Relaxed structures from a DFT study of AlCl3 adsorbed on hydroxylated wurtzite ZnO(0001), with 5.6 bridging OH per nm²

They can include metastable forms and reference structures, such as a clean host or a free molecule. Learned potentials proposed many of the starting structures, and made any amorphous part.

A slab (AlCl3H12O54Zn48), relaxed in r2SCAN+rVV10 with the first 54 atoms held:
118
Lattice="11.174 0 0 -5.587 9.677 0 0 0 33" pbc="T T F"
H 0.863 1.576 5
H 6.45 1.576 5
H 0.863 4.802 5
H 6.45 4.801 5
H 0.863 8.027 5
H 6.45 8.027 5
O 0.86 1.577 5.964
O 6.447 1.577 5.964
O 3.672 3.197 5.997
O 9.259 3.197 5.997
O 0.86 4.803 5.964
O 6.447 4.803 5.964
O -1.915 6.423 5.997
O 3.672 6.423 5.997
O 0.86 8.028 5.964
O 6.447 8.029 5.964
O -1.915 9.648 5.997
O 3.672 9.649 5.997
Zn 4.475 1.585 6.592
Zn 10.062 1.585 6.592
Zn 1.898 3.19 6.626
Zn 7.486 3.19 6.626
Zn -1.112 4.81 6.592
Zn 4.475 4.81 6.592
Zn -3.688 6.416 6.626
Zn 1.899 6.416 6.626
Zn -1.112 8.036 6.592
Zn 4.475 8.036 6.592
Zn -3.688 9.642 6.626
Zn 1.898 9.642 6.626
O 4.606 1.587 8.586
O 10.193 1.587 8.586
O 1.752 3.179 8.559
O 7.339 3.179 8.559
O -0.981 4.812 8.586
O 4.606 4.812 8.586
O 1.752 6.405 8.559
O 7.339 6.405 8.559
O -0.981 8.038 8.586
O 4.606 8.038 8.586
O -3.836 9.63 8.559
O 1.752 9.63 8.559
Zn 3.638 3.2 9.166
Zn 9.225 3.2 9.166
Zn -1.949 6.425 9.166
Zn 3.638 6.425 9.166
Zn -1.949 9.651 9.166
Zn 3.638 9.651 9.166
Zn 0.864 1.565 9.272
Zn 6.451 1.565 9.272
Zn 0.864 4.791 9.272
Zn 6.451 4.79 9.272
Zn 0.864 8.016 9.272
Zn 6.451 8.016 9.272
O 3.596 3.206 11.114
O -2.003 6.375 11.147
O 3.619 6.441 11.131
O -1.972 9.627 11.117
O 3.608 9.648 11.143
O 0.89 1.585 11.246
O 6.441 1.621 11.204
O 9.19 3.145 11.154
O 6.486 4.798 11.23
O 0.855 4.854 11.234
O 0.858 8.031 11.202
O 6.467 7.998 11.233
Zn 4.543 1.583 11.707
Zn -1.054 4.764 11.748
Zn 4.574 4.81 11.691
Zn -1.043 7.999 11.705
Zn 10.159 1.559 11.784
Zn 4.568 8.045 11.761
Zn 1.748 9.668 11.843
Zn 1.793 3.243 11.866
Zn 1.813 6.466 11.903
Zn -3.78 9.611 11.877
Zn 7.372 3.188 11.975
Zn 7.37 6.396 11.984
O 4.448 1.576 13.622
O 4.523 4.806 13.607
O -1.086 7.938 13.63
O -1.057 4.647 13.708
O 4.567 8.088 13.712
O 7.262 0.015 13.779
O 10.25 1.474 13.762
O 1.779 3.353 13.865
O 1.855 6.551 13.9
O -3.752 9.59 13.859
O 7.38 3.171 13.961
O 7.384 6.386 14.005
Zn 0.962 1.61 14.313
Zn -1.862 9.595 14.348
Zn 3.538 9.617 14.301
Zn 9.258 3.042 14.444
Zn 3.696 3.207 14.361
Zn 0.767 4.977 14.373
Zn -1.869 6.319 14.366
Zn 3.751 6.427 14.367
Zn 0.679 8.09 14.533
Zn 6.22 1.577 14.582
Zn 6.241 4.776 14.617
Zn 6.36 8.037 14.565
O 5.273 3.167 15.693
O -0.24 6.26 15.679
O -0.296 9.586 15.659
O 5.207 6.319 15.772
O 5.699 9.157 16.249
O -1.103 2.596 16.289
H 5.116 8.436 16.527
Cl 8.494 0.16 16.608
Cl 1.763 1.842 16.565
H 5.143 3.098 16.643
H -0.259 6.256 16.64
H -0.374 9.586 16.617
H -0.61 3.339 16.655
H 5.038 6.087 16.69
Al -0.488 1.02 16.994
Cl -0.455 1.074 19.113

A slab (AlCl3H12O54Zn48), relaxed in r2SCAN+rVV10 with the first 54 atoms held:
118
Lattice="11.174 0 0 -5.587 9.677 0 0 0 33" pbc="T T F"
H 0.863 1.576 5
H 6.45 1.576 5
H 0.863 4.802 5
H 6.45 4.801 5
H 0.863 8.027 5
H 6.45 8.027 5
O 0.86 1.577 5.964
O 6.447 1.577 5.964
O 3.672 3.197 5.997
O 9.259 3.197 5.997
O 0.86 4.803 5.964
O 6.447 4.803 5.964
O -1.915 6.423 5.997
O 3.672 6.423 5.997
O 0.86 8.028 5.964
O 6.447 8.029 5.964
O -1.915 9.648 5.997
O 3.672 9.649 5.997
Zn 4.475 1.585 6.592
Zn 10.062 1.585 6.592
Zn 1.898 3.19 6.626
Zn 7.486 3.19 6.626
Zn -1.112 4.81 6.592
Zn 4.475 4.81 6.592
Zn -3.688 6.416 6.626
Zn 1.899 6.416 6.626
Zn -1.112 8.036 6.592
Zn 4.475 8.036 6.592
Zn -3.688 9.642 6.626
Zn 1.898 9.642 6.626
O 4.606 1.587 8.586
O 10.193 1.587 8.586
O 1.752 3.179 8.559
O 7.339 3.179 8.559
O -0.981 4.812 8.586
O 4.606 4.812 8.586
O 1.752 6.405 8.559
O 7.339 6.405 8.559
O -0.981 8.038 8.586
O 4.606 8.038 8.586
O -3.836 9.63 8.559
O 1.752 9.63 8.559
Zn 3.638 3.2 9.166
Zn 9.225 3.2 9.166
Zn -1.949 6.425 9.166
Zn 3.638 6.425 9.166
Zn -1.949 9.651 9.166
Zn 3.638 9.651 9.166
Zn 0.864 1.565 9.272
Zn 6.451 1.565 9.272
Zn 0.864 4.791 9.272
Zn 6.451 4.79 9.272
Zn 0.864 8.016 9.272
Zn 6.451 8.016 9.272
O 3.622 0.002 11.126
O 3.613 3.217 11.137
O 9.191 3.18 11.119
O 3.62 6.4 11.148
O 3.598 9.619 11.139
O 6.499 1.535 11.212
O 0.858 1.576 11.205
O 0.817 4.78 11.204
O 6.483 4.821 11.246
O -1.989 6.43 11.151
O 0.871 8.014 11.224
O 6.464 8.057 11.246
Zn 4.599 1.607 11.714
Zn 10.13 1.569 11.736
Zn -1.037 8.055 11.711
Zn -1.073 4.786 11.772
Zn 4.584 4.798 11.768
Zn 1.767 6.368 11.836
Zn 4.553 8.031 11.752
Zn 1.814 0.013 11.903
Zn 1.768 3.188 11.879
Zn 7.386 3.158 11.9
Zn 7.379 6.452 11.93
Zn 1.801 9.607 11.956
O 4.683 1.696 13.633
O 10.108 1.525 13.655
O -1.185 4.778 13.707
O 4.537 7.969 13.712
O -1.063 8.115 13.656
O 1.766 3.206 13.825
O 4.631 4.817 13.752
O 1.743 6.277 13.804
O 1.885 0.098 13.882
O 7.365 3.149 13.852
O 7.368 6.553 13.988
O 1.8 9.474 13.961
Zn 3.635 3.199 14.283
Zn 3.611 6.378 14.252
Zn 3.779 0.102 14.36
Zn 6.496 4.811 14.364
Zn -1.86 6.475 14.357
Zn 0.744 7.873 14.4
Zn 6.367 8.222 14.418
Zn 9.262 3.087 14.502
Zn 3.717 9.633 14.492
Zn 6.434 1.47 14.606
Zn 0.706 1.629 14.562
Zn 0.639 4.746 14.556
O -0.136 3.197 15.695
O -0.231 6.536 15.668
O 5.44 9.548 15.686
O 4.953 0.594 15.913
O 3.95 3.034 16.269
Cl 8.13 1.756 16.407
H 4.293 2.102 16.352
O 6.38 4.572 16.382
H -0.238 3.154 16.649
H 7.037 3.9 16.626
H -0.254 6.558 16.629
H 5.362 9.481 16.642
H 5.186 0.044 16.666
Cl 3.673 6.159 16.685
Al 4.798 4.3 17.127
Cl 4.933 3.993 19.203

A slab (H12O54Zn48), relaxed in r2SCAN+rVV10 with the first 54 atoms held:
114
Lattice="11.174 0 0 -5.587 9.677 0 0 0 29" pbc="T T F"
H 0.863 1.576 5
H 6.45 1.576 5
H 0.863 4.802 5
H 6.45 4.801 5
H 0.863 8.027 5
H 6.45 8.027 5
O 0.86 1.577 5.964
O 6.447 1.577 5.964
O 3.672 3.197 5.997
O 9.259 3.197 5.997
O 0.86 4.803 5.964
O 6.447 4.803 5.964
O -1.915 6.423 5.997
O 3.672 6.423 5.997
O 0.86 8.028 5.964
O 6.447 8.029 5.964
O -1.915 9.648 5.997
O 3.672 9.649 5.997
Zn 4.475 1.585 6.592
Zn 10.062 1.585 6.592
Zn 1.898 3.19 6.626
Zn 7.486 3.19 6.626
Zn -1.112 4.81 6.592
Zn 4.475 4.81 6.592
Zn -3.688 6.416 6.626
Zn 1.899 6.416 6.626
Zn -1.112 8.036 6.592
Zn 4.475 8.036 6.592
Zn -3.688 9.642 6.626
Zn 1.898 9.642 6.626
O 4.606 1.587 8.586
O 10.193 1.587 8.586
O 1.752 3.179 8.559
O 7.339 3.179 8.559
O -0.981 4.812 8.586
O 4.606 4.812 8.586
O 1.752 6.405 8.559
O 7.339 6.405 8.559
O -0.981 8.038 8.586
O 4.606 8.038 8.586
O -3.836 9.63 8.559
O 1.752 9.63 8.559
Zn 3.638 3.2 9.166
Zn 9.225 3.2 9.166
Zn -1.949 6.425 9.166
Zn 3.638 6.425 9.166
Zn -1.949 9.651 9.166
Zn 3.638 9.651 9.166
Zn 0.864 1.565 9.272
Zn 6.451 1.565 9.272
Zn 0.864 4.791 9.272
Zn 6.451 4.79 9.272
Zn 0.864 8.016 9.272
Zn 6.451 8.016 9.272
O 9.163 0.026 11.13
O 3.618 3.228 11.15
O 9.201 3.175 11.136
O -1.98 6.387 11.118
O 3.644 6.437 11.12
O -1.993 9.605 11.145
O 6.414 1.533 11.193
O 0.909 4.832 11.23
O 6.463 4.79 11.2
O 0.853 8.025 11.219
O 6.475 8.008 11.214
O 0.868 1.581 11.319
Zn 4.53 1.568 11.709
Zn -1.017 4.795 11.709
Zn 4.552 8.084 11.682
Zn 10.098 1.585 11.84
Zn 7.34 3.148 11.831
Zn 4.591 4.844 11.784
Zn -1.039 7.981 11.774
Zn 1.818 3.239 11.901
Zn 7.389 6.379 11.915
Zn 1.842 6.47 11.896
Zn -3.791 9.583 11.913
Zn 1.762 9.634 11.938
O 4.387 1.558 13.635
O -0.935 4.706 13.634
O 4.563 8.251 13.576
O 4.632 4.905 13.723
O -1.127 7.878 13.707
O 7.281 3.019 13.753
O 10.131 1.655 13.862
O 7.378 6.355 13.861
O 1.948 6.531 13.865
O 1.687 9.624 13.89
O 1.821 3.275 14.002
O -3.827 9.582 13.993
Zn 0.846 1.596 14.107
Zn 3.795 3.272 14.34
Zn 9.117 3.264 14.339
Zn -1.878 9.552 14.347
Zn 0.843 4.996 14.356
Zn 3.841 6.58 14.394
Zn 6.303 7.893 14.435
Zn 6.19 1.521 14.529
Zn -1.905 6.213 14.525
Zn 3.561 9.662 14.506
Zn 6.476 4.677 14.612
Zn 0.678 8.017 14.579
O 5.358 3.173 15.691
O 8.383 4.623 15.696
O -0.048 6.327 15.694
O -0.338 9.611 15.708
O 5.209 6.918 15.827
H 4.806 7.647 16.345
O 3.958 9.343 16.333
H 5.253 3.205 16.646
H 8.453 4.549 16.651
H -0.002 6.265 16.651
H -0.462 9.635 16.661
H 8.935 0.039 16.972
